Relaxed structures from a DFT study of In on Zn's site at the threading mixed (a+c) dislocation in ZnO (P63mc)

They can include metastable forms and reference structures, such as a clean host or a free molecule. Learned potentials proposed many of the starting structures, and made any amorphous part.

The defect in the dipole's cell (InO336Zn335), relaxed in r2SCAN:
672
Lattice="19.4025 -19.5811 2.2742 19.1206 19.5811 -3.3933 0 0 10.4225" pbc="T T T"
O 21.9 9.299 -1.964
O 17.112 12.094 -2.016
O 23.557 12.128 -1.993
O 15.63 14.972 -1.963
O 20.352 12.102 -1.934
Zn 28.357 7.499 -1.764
O 18.906 14.911 -1.829
O 22.138 14.928 -1.824
Zn 13.824 10.259 -1.66
Zn 26.729 10.258 -1.613
O 17.662 17.72 -1.614
O 20.872 17.716 -1.612
Zn 15.478 13.054 -1.464
Zn 26.882 4.754 -1.354
Zn 25.154 7.492 -1.422
Zn 17.027 10.199 -1.429
Zn 23.515 10.264 -1.39
Zn 25.183 13.063 -1.407
Zn 18.693 7.411 -1.314
Zn 21.948 7.458 -1.281
Zn 20.28 10.226 -1.333
Zn 18.721 13.012 -1.305
Zn 21.962 13.041 -1.287
Zn 17.272 15.818 -1.187
Zn 20.512 4.663 -1.104
Zn 23.729 4.691 -1.14
Zn 20.523 15.824 -1.132
Zn 35.743 0.89 -0.976
Zn 28.891 2.119 -1.005
Zn 32.538 1.268 -0.918
Zn 25.733 1.943 -0.89
Zn 19.276 18.616 -0.895
Zn 19.354 1.9 -0.821
Zn 22.55 1.906 -0.825
O 32.957 4.829 -0.673
Zn 21.32 -0.891 -0.482
Zn 24.499 -0.875 -0.499
Zn 27.637 -0.776 -0.514
O 8.45 1.937 -0.522
O 11.652 1.88 -0.539
Zn 34.607 3.756 -0.43
O 7.216 4.701 -0.291
Zn 26.564 -3.658 -0.152
Zn 13.011 0.554 -0.224
O 31.767 -4.45 -0.136
O 10.549 4.617 -0.13
O 9.027 7.468 -0.084
Zn 3.645 0.914 0.024
Zn 6.845 0.93 0.006
Zn 10.027 0.874 -0.007
O 29.838 4.805 0.03
Zn 17.034 -3.747 0.148
In 29.986 -3.339 0.089
O 10.694 10.304 0.063
Zn 28.391 -6.433 0.176
Zn 5.582 3.729 0.241
O 12.306 7.373 0.167
O 28.25 7.55 0.202
Zn 8.831 3.709 0.302
O 13.957 4.394 0.348
O 13.874 10.282 0.334
Zn 31.585 4.178 0.408
Zn 7.361 6.533 0.434
O 26.656 10.304 0.356
Zn 31.641 -6.385 0.487
Zn 12.125 3.565 0.51
O 15.474 7.347 0.481
O 25.116 7.488 0.546
O 15.513 13.101 0.526
O 12.349 -4.728 0.639
O 26.853 4.707 0.614
Zn 10.594 6.458 0.602
Zn 29.924 6.675 0.628
O 17.058 10.222 0.559
O 20.281 10.242 0.647
O 23.481 10.286 0.583
O 25.12 13.12 0.566
Zn 15.583 -6.578 0.688
O 33.865 -1.752 0.669
O 18.72 7.398 0.672
O 21.948 7.445 0.695
O 18.724 13.053 0.678
O 21.933 13.084 0.69
O 10.746 -7.489 0.802
O 17.251 4.539 0.773
O 23.744 4.645 0.835
Zn 12.233 9.263 0.797
Zn 28.328 9.403 0.82
O 17.271 15.882 0.802
Zn 33.403 -3.66 0.902
O 30.738 -1.41 0.937
O 20.534 4.617 0.881
Zn 13.826 6.313 0.934
O 20.495 15.884 0.851
Zn 14.051 -3.922 1.044
O 35.734 0.987 1.008
O 29.027 1.956 0.978
Zn 13.821 12.165 0.966
O 32.483 1.215 1.072
O 25.815 1.854 1.094
Zn 26.769 6.604 1.091
Zn 15.408 9.246 1.07
Zn 25.12 9.357 1.13
O 19.228 18.684 1.083
O 7.592 -7.465 1.185
Zn 12.426 -6.589 1.222
O 9.297 -4.689 1.209
O 16.17 1.71 1.179
O 19.383 1.824 1.165
O 22.597 1.844 1.158
Zn 28.485 3.846 1.173
Zn 18.66 9.289 1.248
Zn 17.078 12.091 1.206
Zn 23.564 12.134 1.246
Zn 17.078 6.46 1.251
Zn 23.576 6.541 1.325
Zn 21.908 9.325 1.271
Zn 20.338 12.101 1.297
Zn 15.585 14.933 1.253
Zn 10.819 -9.339 1.404
Zn 35.503 -0.941 1.408
Zn 15.581 3.616 1.353
Zn 20.345 6.519 1.374
Zn 18.88 14.884 1.395
Zn 22.12 14.908 1.41
O 6.2 -4.634 1.466
O 11.328 -1.952 1.512
O 14.924 -1.386 1.549
O 21.354 -0.963 1.501
O 24.568 -0.95 1.48
O 27.775 -0.922 1.468
Zn 25.362 3.743 1.486
O 34.502 3.826 1.525
O 18.128 -1.026 1.558
Zn 32.436 -0.742 1.569
Zn 18.9 3.719 1.554
Zn 22.159 3.734 1.584
Zn 17.631 17.661 1.612
Zn 20.844 17.678 1.618
Zn 9.252 -6.573 1.703
O 4.96 -1.832 1.745
O 8.163 -1.824 1.652
O 12.968 0.581 1.732
Zn 10.948 -3.841 1.763
O 23.362 -3.747 1.791
O 26.629 -3.744 1.839
Zn 27.477 1.021 1.805
Zn 34.186 1.906 1.806
O 20.143 -3.759 1.865
Zn 17.826 0.901 1.925
Zn 21.002 0.945 1.901
Zn 24.221 0.959 1.872
Zn 30.782 1.84 1.87
O 20.131 -14.894 2.037
O 23.35 -14.887 1.956
O 21.909 -6.545 2.039
O 25.15 -6.533 2.023
O 3.664 0.96 2.005
O 6.872 0.982 1.985
O 10.045 0.95 1.965
O 21.898 -12.118 2.116
O 25.143 -12.104 2.084
O 23.57 -9.327 2.106
O 26.828 -9.316 2.147
O 16.972 -3.884 2.109
Zn 7.822 -3.713 2.085
Zn 14.853 0.626 2.1
O 20.344 -9.343 2.214
O 18.702 -6.589 2.23
O 28.409 -6.513 2.16
O 29.924 -3.767 2.184
Zn 4.629 -3.72 2.225
Zn 22.971 -1.848 2.219
Zn 26.177 -1.834 2.21
O 5.603 3.778 2.225
O 31.383 3.753 2.242
Zn 19.839 -18.698 2.342
O 16.981 -14.832 2.254
O 18.695 -12.094 2.292
Zn 19.772 -1.858 2.275
Zn 29.368 -1.758 2.316
Zn 13.048 -1.458 2.335
Zn 9.824 -0.975 2.34
O 8.872 3.777 2.292
Zn 16.588 -1.974 2.37
Zn 6.583 -0.921 2.424
O 7.38 6.575 2.417
Zn 21.763 -15.884 2.545
O 17.127 -9.321 2.489
O 31.691 -6.369 2.484
Zn 21.772 -4.645 2.532
Zn 24.984 -4.626 2.514
Zn 3.361 -0.938 2.473
O 12.206 3.669 2.514
O 15.51 -12.052 2.627
Zn 33.1 4.656 2.616
O 10.634 6.497 2.59
O 29.856 6.556 2.593
Zn 18.584 -15.909 2.672
Zn 23.533 -13.064 2.68
Zn 25.196 -10.246 2.74
Zn 23.537 -7.446 2.686
Zn 26.763 -7.433 2.734
O 15.494 -6.544 2.653
Zn 18.638 -4.69 2.71
Zn 28.22 -4.619 2.686
Zn 11.729 1.736 2.68
Zn 2.064 1.85 2.731
Zn 5.275 1.881 2.7
Zn 8.487 1.871 2.71
Zn 20.325 -13.082 2.779
Zn 21.983 -10.27 2.778
Zn 28.437 -10.24 2.841
Zn 20.355 -7.472 2.8
O 12.274 9.272 2.793
O 28.262 9.333 2.786
O 13.924 -9.302 2.911
Zn 30.029 -7.378 2.931
O 13.851 -3.666 2.899
O 33.408 -3.595 2.9
Zn 7.232 4.67 2.934
O 13.88 6.314 2.937
Zn 17.161 -13.042 3.035
Zn 18.786 -10.257 2.97
O 13.868 12.174 2.966
O 12.316 -12.042 3.122
Zn 17.173 -7.459 3.095
Zn 31.623 -4.469 3.1
O 28.379 3.709 3.141
Zn 10.531 4.573 3.081
O 26.705 6.523 3.06
Zn 9.002 7.461 3.135
O 15.448 9.233 3.066
O 25.083 9.317 3.099
O 12.335 -6.503 3.191
Zn 15.508 -4.655 3.199
O 17.114 6.422 3.241
O 18.679 9.272 3.231
O 21.9 9.298 3.247
O 17.105 12.101 3.197
O 23.556 12.127 3.218
Zn 15.608 -10.221 3.321
Zn 30.036 4.752 3.303
O 23.541 6.483 3.299
Zn 10.652 10.306 3.278
O 20.35 12.103 3.278
O 15.609 14.99 3.253
O 10.732 -9.275 3.372
O 35.443 -0.865 3.387
O 15.646 3.538 3.359
O 20.344 6.474 3.354
Zn 12.241 7.362 3.376
O 18.897 14.915 3.383
O 22.135 14.928 3.388
Zn 14.023 -12.93 3.487
O 32.362 -0.638 3.523
O 18.909 3.652 3.543
O 25.296 3.658 3.459
Zn 13.841 4.393 3.529
Zn 28.356 7.505 3.453
Zn 14.009 -7.457 3.558
O 22.128 3.661 3.564
Zn 13.822 10.264 3.551
Zn 26.728 10.259 3.6
O 17.648 17.724 3.596
O 20.866 17.717 3.6
O 9.164 -6.5 3.671
O 10.806 -3.705 3.726
Zn 15.414 7.339 3.694
Zn 15.469 13.065 3.746
Zn 12.411 -10.196 3.774
O 27.359 0.922 3.783
O 30.61 1.357 3.755
O 34.204 2.063 3.781
Zn 25.155 7.489 3.788
Zn 17.025 10.203 3.781
Zn 23.515 10.263 3.821
Zn 25.182 13.064 3.804
Zn 12.516 -4.669 3.89
Zn 33.803 -1.865 3.875
O 17.784 0.827 3.902
O 20.953 0.864 3.88
O 24.145 0.867 3.853
Zn 26.888 4.746 3.853
Zn 18.694 7.412 3.898
Zn 21.95 7.456 3.93
Zn 20.28 10.227 3.878
Zn 18.718 13.015 3.906
Zn 21.961 13.042 3.924
Zn 10.842 -7.44 4.049
Zn 17.211 4.595 3.982
Zn 17.26 15.821 4.026
O 7.732 -3.633 4.057
O 14.773 0.572 4.06
Zn 20.514 4.662 4.108
Zn 23.735 4.684 4.071
Zn 20.519 15.824 4.079
O 4.571 -3.655 4.202
O 22.917 -1.924 4.197
O 26.115 -1.921 4.187
O 29.289 -1.868 4.244
Zn 35.743 0.893 4.236
Zn 28.876 2.104 4.211
O 19.845 -18.64 4.324
O 16.589 -2.104 4.347
O 19.718 -1.937 4.253
O 12.961 -1.325 4.298
O 9.732 -0.882 4.326
Zn 32.556 1.221 4.276
Zn 25.74 1.926 4.319
Zn 19.268 18.617 4.314
Zn 7.63 -7.446 4.432
O 6.509 -0.846 4.404
Zn 16.152 1.848 4.389
Zn 19.355 1.899 4.389
Zn 22.553 1.901 4.386
O 21.765 -15.835 4.525
Zn 9.329 -4.715 4.457
O 21.713 -4.694 4.507
O 24.964 -4.667 4.498
O 3.304 -0.872 4.452
Zn 30.636 -0.515 4.5
O 18.556 -15.846 4.648
O 32.903 4.754 4.556
O 23.531 -13.025 4.658
O 25.2 -10.223 4.72
O 23.516 -7.454 4.663
O 26.788 -7.422 4.721
O 18.54 -4.757 4.677
Zn 6.194 -4.652 4.707
O 28.271 -4.611 4.678
Zn 21.323 -0.892 4.728
Zn 24.514 -0.889 4.708
Zn 27.646 -0.81 4.696
O 2.017 1.908 4.709
O 5.231 1.937 4.679
O 8.45 1.938 4.689
O 11.652 1.881 4.672
O 20.295 -13.045 4.754
O 21.954 -10.253 4.752
O 28.465 -10.219 4.831
O 20.291 -7.491 4.77
Zn 11.247 -2.074 4.754
Zn 14.891 -1.305 4.78
Zn 18.107 -0.915 4.781
Zn 34.588 3.722 4.79
O 18.724 -10.258 4.939
O 30.078 -7.37 4.933
Zn 8.125 -1.875 4.883
O 7.215 4.703 4.92
O 17.089 -13.023 5.001
Zn 23.332 -3.688 5.02
Zn 4.93 -1.868 4.976
Zn 13.01 0.555 4.987
Zn 18.265 -17.748 5.092
O 17.074 -7.507 5.062
O 31.704 -4.431 5.119
Zn 20.14 -3.681 5.098
Zn 26.566 -3.659 5.078
O 10.548 4.618 5.081
O 9.026 7.472 5.128
Zn 23.387 -14.919 5.191
Zn 25.131 -6.489 5.25
O 15.348 -4.768 5.154
Zn 3.644 0.916 5.235
Zn 6.844 0.931 5.217
Zn 10.026 0.875 5.204
Zn 20.19 -14.938 5.277
Zn 25.15 -12.106 5.316
O 15.512 -10.269 5.287
Zn 23.576 -9.304 5.341
Zn 21.912 -6.497 5.276
Zn 29.878 -3.607 5.262
O 29.888 4.771 5.26
O 10.694 10.31 5.275
O 13.895 -13.046 5.447
Zn 21.932 -12.125 5.354
Zn 26.812 -9.292 5.379
Zn 28.375 -6.461 5.399
Zn 17.033 -3.747 5.36
O 12.305 7.375 5.378
O 28.27 7.535 5.417
Zn 17.058 -14.917 5.497
Zn 18.753 -12.122 5.536
Zn 20.377 -9.325 5.457
O 13.899 -7.513 5.522
Zn 18.736 -6.538 5.476
Zn 5.581 3.73 5.452
Zn 8.83 3.71 5.513
O 13.872 10.285 5.546
O 13.956 4.395 5.559
Zn 7.36 6.535 5.646
O 26.663 10.298 5.568
O 12.322 -10.259 5.738
Zn 17.188 -9.34 5.737
Zn 31.629 -6.371 5.683
Zn 12.124 3.566 5.721
Zn 31.582 3.966 5.663
O 15.473 7.348 5.692
O 15.511 13.104 5.736
O 26.854 4.716 5.819
Zn 10.593 6.46 5.813
Zn 29.945 6.643 5.843
O 25.119 7.49 5.756
O 17.058 10.224 5.769
O 23.483 10.286 5.794
O 25.123 13.117 5.778
Zn 15.587 -12.124 5.885
Zn 15.582 -6.575 5.899
O 12.35 -4.726 5.851
O 33.819 -1.72 5.873
O 18.719 7.399 5.883
O 21.948 7.446 5.906
O 20.281 10.242 5.858
O 18.724 13.053 5.888
O 21.934 13.083 5.901
O 10.746 -7.488 6.014
O 17.249 4.54 5.984
O 23.741 4.65 6.044
Zn 12.232 9.265 6.008
Zn 28.334 9.392 6.029
O 17.274 15.883 6.014
Zn 33.355 -3.646 6.079
O 20.532 4.618 6.092
Zn 13.825 6.314 6.145
O 20.496 15.883 6.062
Zn 14.011 -9.349 6.158
O 35.745 0.999 6.221
O 32.569 1.364 6.235
O 28.967 1.986 6.175
Zn 13.82 12.169 6.176
Zn 14.051 -3.916 6.257
O 25.786 1.867 6.299
Zn 26.773 6.609 6.3
Zn 15.407 9.248 6.28
Zn 25.122 9.359 6.341
O 19.234 18.685 6.292
Zn 12.427 -12.097 6.362
O 7.591 -7.464 6.397
Zn 12.427 -6.587 6.434
O 9.297 -4.689 6.42
O 30.615 -0.525 6.436
O 16.167 1.709 6.391
O 19.378 1.824 6.375
O 22.585 1.846 6.369
Zn 28.486 3.86 6.388
Zn 17.077 12.093 6.415
Zn 17.078 6.461 6.462
Zn 23.577 6.545 6.536
Zn 18.659 9.29 6.458
Zn 21.908 9.326 6.482
Zn 20.338 12.101 6.508
Zn 23.565 12.134 6.457
Zn 15.582 14.939 6.457
Zn 10.821 -9.337 6.617
O 27.667 -0.886 6.648
Zn 35.491 -0.931 6.612
Zn 15.58 3.616 6.564
Zn 20.345 6.521 6.584
Zn 18.881 14.883 6.606
Zn 22.121 14.907 6.621
O 6.198 -4.634 6.678
O 11.326 -1.951 6.724
O 21.343 -0.964 6.711
O 24.544 -0.951 6.688
Zn 25.361 3.754 6.695
O 34.524 3.867 6.745
O 14.92 -1.39 6.759
O 18.122 -1.028 6.769
Zn 32.504 -0.634 6.794
Zn 18.898 3.72 6.764
Zn 22.157 3.736 6.794
Zn 17.64 17.661 6.823
Zn 20.847 17.677 6.828
Zn 9.252 -6.573 6.914
O 8.161 -1.824 6.863
O 12.967 0.581 6.943
Zn 10.947 -3.84 6.974
O 23.359 -3.751 7.005
O 4.957 -1.832 6.956
Zn 27.444 1.038 7.018
Zn 30.702 1.528 7.02
O 18.217 -17.676 7.069
O 20.14 -3.762 7.077
O 26.627 -3.729 7.071
Zn 17.823 0.899 7.136
Zn 20.995 0.944 7.112
Zn 24.207 0.958 7.08
Zn 34.228 1.953 7.054
O 20.124 -14.896 7.249
O 23.347 -14.886 7.168
O 25.152 -6.533 7.231
O 3.666 0.96 7.216
O 6.872 0.982 7.196
O 10.044 0.951 7.176
O 21.894 -12.119 7.327
O 25.143 -12.099 7.297
O 23.569 -9.327 7.318
O 21.907 -6.549 7.251
O 16.971 -3.887 7.321
Zn 7.821 -3.713 7.296
O 29.974 -3.647 7.282
Zn 29.351 -1.715 7.273
Zn 14.852 0.624 7.311
O 20.339 -9.348 7.426
O 26.833 -9.299 7.365
O 18.697 -6.596 7.443
O 28.424 -6.468 7.39
Zn 4.626 -3.72 7.436
Zn 22.956 -1.852 7.429
Zn 26.149 -1.828 7.447
O 5.605 3.779 7.436
O 16.955 -14.85 7.462
O 18.682 -12.104 7.503
Zn 19.764 -1.862 7.487
Zn 13.044 -1.456 7.547
O 31.385 3.679 7.518
O 8.872 3.778 7.503
Zn 19.84 -18.698 7.553
Zn 16.584 -1.977 7.582
Zn 9.822 -0.974 7.551
Zn 6.581 -0.921 7.635
O 7.382 6.577 7.628
O 17.116 -9.335 7.702
O 31.689 -6.365 7.687
Zn 21.77 -4.649 7.744
Zn 24.986 -4.629 7.72
Zn 3.357 -0.938 7.683
O 12.206 3.669 7.725
Zn 21.759 -15.882 7.756
O 15.484 -12.083 7.847
Zn 28.285 -4.543 7.839
Zn 33.064 4.66 7.801
O 10.633 6.499 7.801
O 29.857 6.545 7.809
Zn 18.573 -15.908 7.881
Zn 23.532 -13.061 7.891
Zn 23.54 -7.445 7.896
Zn 26.777 -7.409 7.943
O 15.493 -6.55 7.864
Zn 18.635 -4.696 7.922
Zn 11.729 1.736 7.891
Zn 2.068 1.851 7.943
Zn 5.276 1.881 7.911
Zn 8.487 1.871 7.921
Zn 20.32 -13.082 7.99
Zn 21.982 -10.27 7.989
Zn 25.2 -10.239 7.95
Zn 20.353 -7.477 8.011
O 12.273 9.273 8.004
O 28.262 9.329 7.996
Zn 28.437 -10.237 8.053
O 13.922 -9.308 8.123
Zn 30.031 -7.374 8.143
O 13.851 -3.67 8.113
O 33.423 -3.577 8.087
Zn 7.233 4.673 8.145
O 13.879 6.314 8.149
Zn 17.148 -13.058 8.244
Zn 18.781 -10.265 8.18
Zn 31.647 -4.457 8.207
O 13.874 12.168 8.176
O 12.315 -12.05 8.326
Zn 17.168 -7.471 8.305
Zn 10.531 4.575 8.292
O 26.701 6.526 8.269
Zn 9.003 7.466 8.347
O 15.449 9.23 8.276
O 25.083 9.319 8.31
O 12.335 -6.507 8.402
Zn 15.507 -4.661 8.411
O 28.359 3.709 8.359
O 18.68 9.269 8.442
Zn 15.596 -10.246 8.531
Zn 30.037 4.719 8.48
O 17.114 6.421 8.452
O 23.539 6.487 8.51
Zn 10.652 10.311 8.49
O 10.736 -9.28 8.584
O 35.461 -0.861 8.588
O 15.645 3.537 8.57
O 20.344 6.475 8.565
Zn 12.241 7.363 8.587
Zn 13.992 -12.996 8.691
O 32.437 -0.595 8.747
O 25.288 3.67 8.669
Zn 13.841 4.393 8.74
Zn 14.008 -7.465 8.77
O 18.908 3.652 8.754
O 22.125 3.664 8.775
O 9.165 -6.502 8.882
O 10.807 -3.706 8.937
Zn 15.413 7.338 8.905
Zn 12.412 -10.21 8.987
O 27.356 0.956 9.009
O 30.611 1.347 8.998
O 34.203 2.081 9.035
Zn 12.514 -4.673 9.1
Zn 33.827 -1.867 9.101
O 17.784 0.827 9.113
O 20.952 0.865 9.092
O 24.144 0.876 9.064
O 29.192 -1.769 9.226
Zn 17.21 4.594 9.194
Zn 10.842 -7.445 9.26
O 7.733 -3.634 9.268
O 14.774 0.571 9.271
O 4.572 -3.657 9.413
O 22.914 -1.923 9.409
O 26.107 -1.902 9.428
O 19.851 -18.64 9.535
O 19.717 -1.936 9.465
O 12.961 -1.326 9.51
O 9.733 -0.883 9.538
Zn 7.632 -7.451 9.642
O 16.589 -2.104 9.559
O 6.511 -0.847 9.615
Zn 30.636 -0.522 9.591
Zn 16.151 1.847 9.601
O 21.769 -15.834 9.735
Zn 9.329 -4.717 9.668
O 21.717 -4.692 9.719
O 24.97 -4.667 9.706
O 3.307 -0.873 9.662
O 18.564 -15.84 9.856
O 23.535 -13.022 9.868
O 25.207 -10.214 9.931
O 23.521 -7.451 9.873
O 26.803 -7.399 9.931
O 18.542 -4.756 9.888
Zn 6.195 -4.654 9.918
O 28.329 -4.552 9.869
O 2.017 1.908 9.921
O 5.232 1.936 9.89
O 20.301 -13.042 9.964
O 21.958 -10.251 9.963
O 28.467 -10.214 10.041
O 20.295 -7.488 9.98
Zn 11.247 -2.075 9.965
Zn 14.891 -1.306 9.992
Zn 18.107 -0.915 9.992
O 18.729 -10.251 10.148
O 30.086 -7.361 10.144
Zn 8.126 -1.876 10.094
O 17.099 -13.006 10.209
Zn 23.335 -3.686 10.229
Zn 4.931 -1.869 10.187
Zn 18.277 -17.742 10.304
O 17.077 -7.505 10.272
Zn 20.142 -3.681 10.309
Zn 23.391 -14.916 10.401
O 15.35 -4.77 10.366
Zn 20.197 -14.934 10.488
Zn 25.154 -12.099 10.525
O 15.514 -10.263 10.496
Zn 21.916 -6.496 10.487
Zn 25.134 -6.487 10.466
Zn 21.936 -12.122 10.565
Zn 23.58 -9.301 10.552
Zn 26.818 -9.277 10.585
Zn 17.078 -14.895 10.712
O 13.894 -13.035 10.653
Zn 18.762 -12.113 10.748
Zn 20.382 -9.321 10.668
O 13.9 -7.514 10.734
Zn 18.738 -6.537 10.686
Zn 17.19 -9.339 10.945
O 12.322 -10.262 10.953
Zn 15.584 -12.122 11.084
Zn 14.011 -9.351 11.367
Zn 12.424 -12.102 11.576
O 18.217 -17.673 12.281
